Relaxed crystal structures

Cu2MgSnS4 (Pmn21), relaxed in r2SCAN:
{"group": "Pmn2_1", "cell": {"a": 7.775, "b": 6.665, "c": 6.37}, "sites": [["Cu", "4b", 0.2507, 0.1704, 0], ["Mg", "2a", 0, 0.3303, 0.4963], ["Sn", "2a", 0, 0.6717, 0.9974], ["S", "2a", 0, 0.3236, 0.8827], ["S", "2a", 0, 0.6819, 0.3801], ["S", "4b", 0.2484, 0.8496, 0.8601]]}
